Relaxed structures: Fm-3m Rb2PbCl6(111) on Pmn21 Cu2MgSiS4(010)

2 cells of Rb2PbCl6(111) on 2 of Cu2MgSiS4(010), with [10-1] along [100]; the film is strained by +4.7% and −0.9% in the plane and −0.9% along its normal. The learned potential PET-MAD placed the film on the substrate, for up to three pairs of terminations. DFT then relaxed up to 6 Å on each side of the interface, with the rest of the substrate held and the rest of the film rigid, and the same atoms of each slab alone.

The interface (48 Cl, 24 Cu, 12 Mg, 8 Pb, 16 Rb, 48 S and 12 Si atoms), relaxed in r2SCAN+rVV10:
168
Lattice="0 7.5068 0 -12.3078 0 0 0 0 53.76" pbc="T T F"
S -11.566 1.722 6.839
S -5.412 1.722 6.839
S -11.565 5.784 6.842
S -5.412 5.784 6.842
Cu -9.486 1.859 7.558
Cu -3.332 1.859 7.558
Cu -9.486 5.642 7.562
Cu -3.332 5.642 7.562
S -8.265 7.505 7.748
S -2.111 7.505 7.748
Si -12.256 0 7.876
Si -6.102 0 7.876
Mg -12.175 3.753 8.072
Mg -6.021 3.753 8.072
S -8.511 3.752 8.224
S -2.358 3.752 8.224
S -11.631 0.004 9.952
S -5.477 0.004 9.952
Mg -9.168 0.002 10.051
Mg -3.014 0.002 10.051
Si -9.186 3.755 10.263
Si -3.032 3.755 10.263
S -11.319 3.755 10.366
S -5.166 3.755 10.366
Cu -12.298 1.832 11.13
Cu -6.144 1.832 11.13
Cu -12.299 5.68 11.128
Cu -6.145 5.68 11.128
S -8.417 2.024 11.257
S -2.263 2.024 11.257
S -8.418 5.487 11.255
S -2.264 5.487 11.255
S -11.506 1.72 13.301
S -5.353 1.72 13.301
S -11.506 5.787 13.301
S -5.353 5.787 13.301
Cu -9.239 1.895 13.403
Cu -3.085 1.895 13.403
Cu -9.239 5.612 13.403
Cu -3.085 5.612 13.403
S -8.243 0 14.218
S -2.09 0 14.218
Si -12.261 0 14.324
Si -6.107 0 14.324
Mg -12.248 3.753 14.469
Mg -6.094 3.753 14.469
S -8.546 3.753 14.564
S -2.392 3.753 14.564
S -11.623 0 16.364
S -5.469 0 16.364
Mg -9.171 0 16.459
Mg -3.017 0 16.459
Si -9.184 3.753 16.604
Si -3.03 3.753 16.604
S -11.32 3.753 16.71
S -5.167 3.753 16.71
Cu -6.162 1.858 17.524
Cu -0.008 1.858 17.524
Cu -6.162 5.648 17.524
Cu -0.008 5.648 17.524
S -8.43 2.034 17.627
S -2.276 2.034 17.627
S -8.43 5.473 17.627
S -2.276 5.473 17.627
S -11.506 1.713 19.692
S -5.368 1.712 19.694
S -11.505 5.797 19.692
S -5.367 5.798 19.694
Cu -9.242 1.881 19.783
Cu -3.102 1.902 19.784
Cu -9.241 5.627 19.783
Cu -3.102 5.606 19.784
S -2.087 0.001 20.525
S -8.272 0.001 20.626
Si -12.268 0.002 20.732
Si -6.137 0.001 20.736
Mg -12.291 3.755 20.826
S -8.538 3.754 20.869
Mg -6.091 3.755 20.873
S -2.431 3.754 20.918
S -11.651 0.003 22.804
S -5.491 0.003 22.779
Mg -3.032 0.003 22.752
Mg -9.173 0.005 22.917
Si -9.148 3.757 22.928
S -11.302 3.756 23.023
Si -2.999 3.756 23.006
S -5.162 3.757 23.119
Cu -6.187 1.904 23.903
Cu -0.013 1.918 23.902
S -2.285 1.996 23.933
S -2.284 5.517 23.932
Cu -6.186 5.609 23.905
Cu -0.013 5.595 23.9
S -8.452 2.062 23.977
S -8.452 5.453 23.974
Cl -5.448 1.784 26.111
Cl -11.657 1.879 26.139
Cl -11.656 5.64 26.136
Cl -5.452 5.733 26.115
Cl -8.691 0.006 26.707
Rb -2.17 0.009 26.844
Rb -8.297 3.766 26.875
Cl -2.62 3.762 26.851
Pb -6.411 0.009 27.875
Pb -0.284 3.762 27.888
Cl -4.232 0.012 29.261
Cl -10.382 3.765 29.254
Cl -7.253 1.882 29.434
Cl -7.254 5.649 29.44
Rb -10.473 0.01 29.548
Cl -1.084 1.872 29.466
Cl -1.084 5.655 29.464
Rb -4.306 3.762 29.622
Rb -6.356 0.015 32.347
Cl -0.235 0.009 32.323
Cl -9.453 1.841 32.33
Cl -3.299 1.945 32.334
Cl -6.389 3.762 32.323
Rb -0.203 3.768 32.347
Cl -3.299 5.594 32.33
Cl -9.453 5.698 32.334
Pb -10.478 0.017 33.782
Pb -4.324 3.77 33.782
Cl -8.413 0.018 35.243
Rb -2.289 0.014 35.221
Cl -11.507 1.837 35.232
Cl -5.352 1.949 35.235
Rb -8.443 3.768 35.221
Cl -2.259 3.772 35.243
Cl -5.353 5.591 35.232
Cl -11.506 5.702 35.235
Rb -10.459 0.015 38.148
Cl -4.338 0.009 38.123
Cl -1.248 1.841 38.131
Cl -7.402 1.945 38.135
Cl -10.492 3.762 38.123
Rb -4.305 3.768 38.148
Cl -7.402 5.594 38.131
Cl -1.248 5.698 38.135
Pb -2.272 0.017 39.583
Pb -8.426 3.77 39.583
Rb -6.391 0.014 41.021
Cl -0.208 0.018 41.044
Cl -3.301 1.837 41.032
Cl -9.454 1.949 41.035
Cl -6.362 3.772 41.044
Rb -0.237 3.768 41.021
Cl -9.455 5.591 41.032
Cl -3.301 5.702 41.035
Cl -8.491 0.017 43.92
Rb -2.321 0.014 43.931
Rb -8.475 3.768 43.931
Cl -2.337 3.771 43.92
Cl -5.423 1.809 43.956
Cl -11.582 1.973 43.965
Cl -11.577 5.562 43.956
Cl -5.428 5.727 43.965
Pb -6.47 0.018 45.463
Pb -0.316 3.771 45.463
Rb -10.61 0.01 46.546
Rb -4.456 3.764 46.546
Cl -7.532 1.868 46.841
Cl -1.389 1.928 46.845
Cl -1.378 5.621 46.841
Cl -7.543 5.682 46.845
Cl -4.393 0.017 46.891
Cl -10.547 3.77 46.891

The strained slab of Fm-3m Rb2PbCl6(111) alone (48 Cl, 8 Pb and 16 Rb atoms), relaxed in r2SCAN+rVV10:
72
Lattice="0 7.5068 0 -12.3078 0 0 0 0 33.6" pbc="T T F"
Cl -5.282 1.876 6.643
Cl -2.186 3.625 6.616
Cl -11.43 5.623 6.634
Cl -8.343 7.383 6.623
Cl -11.272 1.928 6.705
Cl -5.119 5.687 6.696
Rb -2.12 0.059 6.947
Rb -8.279 3.784 6.953
Pb -6.267 0.001 8.036
Pb -0.115 3.759 8.034
Cl -7.379 1.769 9.519
Cl -1.227 5.535 9.506
Cl -4.246 0.112 9.572
Cl -1.091 1.956 9.57
Rb -4.266 3.735 9.553
Cl -10.404 3.871 9.575
Cl -7.239 5.698 9.565
Rb -10.418 7.477 9.553
Cl -0.235 0.014 12.441
Cl -9.453 1.847 12.449
Cl -6.389 3.768 12.441
Cl -3.299 5.6 12.449
Rb -6.356 0.021 12.465
Cl -3.299 1.95 12.452
Rb -0.202 3.774 12.465
Cl -9.453 5.704 12.452
Pb -10.477 0.022 13.901
Pb -4.323 3.776 13.901
Rb -2.288 0.02 15.339
Cl -11.506 1.843 15.35
Rb -8.442 3.774 15.339
Cl -5.352 5.597 15.35
Cl -8.413 0.024 15.362
Cl -5.352 1.954 15.353
Cl -2.259 3.778 15.362
Cl -11.505 5.708 15.353
Cl -4.338 0.014 18.242
Cl -1.248 1.847 18.249
Cl -10.492 3.768 18.242
Cl -7.402 5.6 18.249
Rb -10.459 0.021 18.266
Cl -7.402 1.95 18.253
Rb -4.305 3.774 18.266
Cl -1.248 5.704 18.253
Pb -2.272 0.022 19.701
Pb -8.426 3.776 19.701
Rb -6.391 0.02 21.14
Rb -0.237 3.774 21.14
Cl -0.208 0.024 21.162
Cl -3.301 1.843 21.151
Cl -9.454 1.954 21.154
Cl -6.361 3.778 21.162
Cl -9.455 5.597 21.151
Cl -3.3 5.708 21.154
Cl -8.49 0.023 24.038
Rb -2.32 0.02 24.049
Rb -8.474 3.774 24.049
Cl -2.336 3.777 24.038
Cl -5.423 1.815 24.075
Cl -11.581 1.979 24.083
Cl -11.577 5.568 24.075
Cl -5.427 5.732 24.083
Pb -6.47 0.024 25.581
Pb -0.316 3.777 25.581
Rb -10.61 0.016 26.664
Rb -4.456 3.77 26.664
Cl -4.393 0.023 27.009
Cl -7.532 1.873 26.959
Cl -1.389 1.934 26.963
Cl -10.547 3.776 27.009
Cl -1.378 5.627 26.959
Cl -7.543 5.687 26.963
